Relaxed structures: Fm-3m NbC(100) on Imm2 Cu2SnTe3(010)

8 cells of NbC(100) on 3 of Cu2SnTe3(010), with [001] along [100]; the film is strained by +1.2% and −2.8% in the plane and +0.4% along its normal. The learned potential PET-MAD placed the film on the substrate, for up to three pairs of terminations. DFT then relaxed up to 6 Å on each side of the interface, with the rest of the substrate held and the rest of the film rigid, and the same atoms of each slab alone.

The interface (48 C, 12 Cu, 48 Nb, 6 Sn and 18 Te atoms), relaxed in r2SCAN+rVV10:
132
Lattice="4.3494 0 0 0 18.1158 0 0 0 38.4" pbc="T T F"
Te 2.164 4.525 6.599
Te 2.164 10.563 6.599
Te 2.164 16.602 6.599
Cu 4.34 5.583 7.307
Cu 4.34 11.622 7.307
Cu 4.34 17.66 7.307
Te 4.342 1.366 9.047
Sn 2.167 3.203 9.002
Te 4.342 7.404 9.047
Sn 2.167 9.242 9.002
Te 4.342 13.443 9.047
Sn 2.167 15.28 9.002
Cu 0 0.004 11.234
Cu 0 6.043 11.234
Cu 0 12.082 11.234
Te 2.175 4.703 11.353
Te 2.175 10.741 11.353
Te 2.175 16.78 11.353
Te 0 1.791 13.047
Te 4.348 13.813 13.097
Te 4.348 7.67 13.197
Cu 2.174 9.055 13.315
Cu 2.174 15.11 13.272
Cu 2.174 3.088 13.434
Sn 4.348 0.299 15.34
Sn 0.001 12.232 15.345
Te 2.174 16.537 15.398
Sn 0.001 6.028 15.525
Te 2.175 10.445 15.5
Te 2.175 4.121 15.894
Cu 2.177 14.873 17.286
Te 0.004 8.185 17.387
Te 0.002 13.715 17.756
Te 0.001 1.347 17.945
Cu 2.177 2.948 18.376
Cu 2.179 7.966 18.634
C 2.18 3.485 20.363
C 0.005 5.755 20.465
C 2.18 8.033 20.546
C 0.005 10.313 20.471
C 2.18 12.564 20.483
C 0.005 14.847 20.523
C 2.18 17.091 20.469
C 0.005 1.223 20.581
Nb 0.005 3.507 20.608
Nb 2.18 5.719 20.626
Nb 0.005 8.019 20.552
Nb 2.18 10.355 20.63
Nb 0.005 12.569 20.6
Nb 2.18 14.83 20.634
Nb 0.005 17.082 20.645
Nb 2.18 1.201 20.659
C 0.006 3.5 22.727
C 2.18 5.763 22.715
C 0.005 8.033 22.718
Nb 2.18 8.031 22.748
C 2.18 10.299 22.717
C 0.005 12.564 22.742
C 2.18 14.826 22.737
C 0.005 17.083 22.747
Nb 0.005 1.236 22.8
C 2.18 1.239 22.758
Nb 2.18 3.499 22.763
Nb 0.005 5.771 22.762
Nb 0.005 10.295 22.762
Nb 2.18 12.566 22.776
Nb 0.005 14.827 22.78
Nb 2.18 17.083 22.789
C 0.006 1.244 25.033
Nb 2.18 1.241 24.975
Nb 0.005 3.51 24.967
C 2.18 3.507 25.005
C 0.005 5.772 25.015
Nb 2.18 5.775 24.958
Nb 0.005 8.036 24.967
C 2.18 8.036 25.015
C 0.005 10.296 25.019
Nb 2.18 10.297 24.966
Nb 0.005 12.559 24.964
C 2.18 12.562 25.024
C 0.005 14.824 25.029
Nb 2.18 14.819 24.972
Nb 0.005 17.094 24.977
C 2.18 17.09 25.028
Nb 0.005 1.242 27.249
C 2.18 1.242 27.249
C 0.005 3.507 27.249
Nb 2.18 3.507 27.249
Nb 0.005 5.771 27.249
C 2.18 5.771 27.249
C 0.005 8.036 27.249
Nb 2.18 8.036 27.249
Nb 0.005 10.3 27.249
C 2.18 10.3 27.249
C 0.005 12.565 27.249
Nb 2.18 12.565 27.249
Nb 0.005 14.829 27.249
C 2.18 14.829 27.249
C 0.005 17.094 27.249
Nb 2.18 17.094 27.249
Nb 2.178 1.243 29.449
Nb 0.004 3.508 29.449
Nb 2.178 5.772 29.449
Nb 0.004 8.037 29.449
Nb 2.178 10.301 29.449
Nb 0.004 12.565 29.449
Nb 2.178 14.83 29.449
Nb 0.004 17.095 29.449
C 0.004 1.244 29.505
C 2.178 3.509 29.505
C 0.004 5.773 29.505
C 2.178 8.038 29.505
C 0.004 10.302 29.505
C 2.178 12.566 29.505
C 0.004 14.831 29.505
C 2.178 17.096 29.505
Nb 0.004 1.246 31.578
Nb 2.179 3.51 31.578
Nb 0.004 5.774 31.578
Nb 2.179 8.039 31.578
Nb 0.004 10.303 31.578
Nb 2.179 12.568 31.578
Nb 0.004 14.832 31.578
Nb 2.179 17.097 31.578
C 2.18 1.244 31.803
C 0.005 3.508 31.803
C 2.18 5.773 31.803
C 0.005 8.037 31.803
C 2.18 10.302 31.803
C 0.005 12.566 31.803
C 2.18 14.831 31.803
C 0.005 17.095 31.803

The strained slab of Fm-3m NbC(100) alone (48 C and 48 Nb atoms), relaxed in r2SCAN+rVV10:
96
Lattice="4.3494 0 0 0 18.1158 0 0 0 25.6" pbc="T T F"
C 0.011 1.291 7.141
C 2.186 3.555 7.141
C 0.011 5.82 7.141
C 2.186 8.084 7.141
C 0.011 10.349 7.141
C 2.186 12.613 7.141
C 0.011 14.877 7.141
C 2.186 17.142 7.141
Nb 2.186 1.292 7.321
Nb 0.011 3.556 7.321
Nb 2.186 5.821 7.321
Nb 0.011 8.085 7.321
Nb 2.186 10.35 7.321
Nb 0.011 12.614 7.321
Nb 2.186 14.878 7.321
Nb 0.011 17.143 7.321
C 2.186 1.291 9.408
C 0.011 3.556 9.408
C 2.186 5.82 9.408
C 0.011 8.085 9.408
C 2.186 10.349 9.408
C 0.011 12.613 9.408
C 2.186 14.878 9.408
C 0.011 17.142 9.408
Nb 0.011 1.291 9.462
Nb 2.186 3.555 9.462
Nb 0.011 5.82 9.462
Nb 2.186 8.084 9.462
Nb 0.011 10.349 9.462
Nb 2.186 12.613 9.462
Nb 0.011 14.878 9.462
Nb 2.186 17.142 9.462
Nb 2.186 1.291 11.649
Nb 0.011 3.556 11.649
Nb 2.186 5.82 11.649
Nb 0.011 8.084 11.649
Nb 2.186 10.349 11.649
Nb 0.011 12.613 11.649
Nb 2.186 14.878 11.649
Nb 0.011 17.142 11.649
C 0.011 1.291 11.702
C 2.186 3.555 11.702
C 0.011 5.82 11.702
C 2.186 8.084 11.702
C 0.011 10.349 11.702
C 2.186 12.613 11.702
C 0.011 14.878 11.702
C 2.186 17.142 11.702
Nb 0.011 1.291 13.931
C 2.186 1.291 13.931
C 0.011 3.555 13.931
Nb 2.186 3.555 13.931
Nb 0.011 5.82 13.931
C 2.186 5.82 13.931
C 0.011 8.084 13.931
Nb 2.186 8.084 13.931
Nb 0.011 10.349 13.931
C 2.186 10.349 13.931
C 0.011 12.613 13.931
Nb 2.186 12.613 13.931
Nb 0.011 14.878 13.931
C 2.186 14.878 13.931
C 0.011 17.142 13.931
Nb 2.186 17.142 13.931
Nb 2.185 1.292 16.131
Nb 0.01 3.556 16.131
Nb 2.185 5.821 16.131
Nb 0.01 8.085 16.131
Nb 2.185 10.35 16.131
Nb 0.01 12.614 16.131
Nb 2.185 14.879 16.131
Nb 0.01 17.143 16.131
C 0.01 1.293 16.187
C 2.184 3.557 16.187
C 0.01 5.822 16.187
C 2.184 8.086 16.187
C 0.01 10.351 16.187
C 2.184 12.615 16.187
C 0.01 14.88 16.187
C 2.184 17.144 16.187
Nb 0.011 1.294 18.259
Nb 2.185 3.559 18.259
Nb 0.011 5.823 18.259
Nb 2.185 8.088 18.259
Nb 0.011 10.352 18.259
Nb 2.185 12.616 18.259
Nb 0.011 14.881 18.259
Nb 2.185 17.145 18.259
C 2.187 1.292 18.485
C 0.012 3.557 18.485
C 2.187 5.821 18.485
C 0.012 8.086 18.485
C 2.187 10.35 18.485
C 0.012 12.615 18.485
C 2.187 14.879 18.485
C 0.012 17.144 18.485
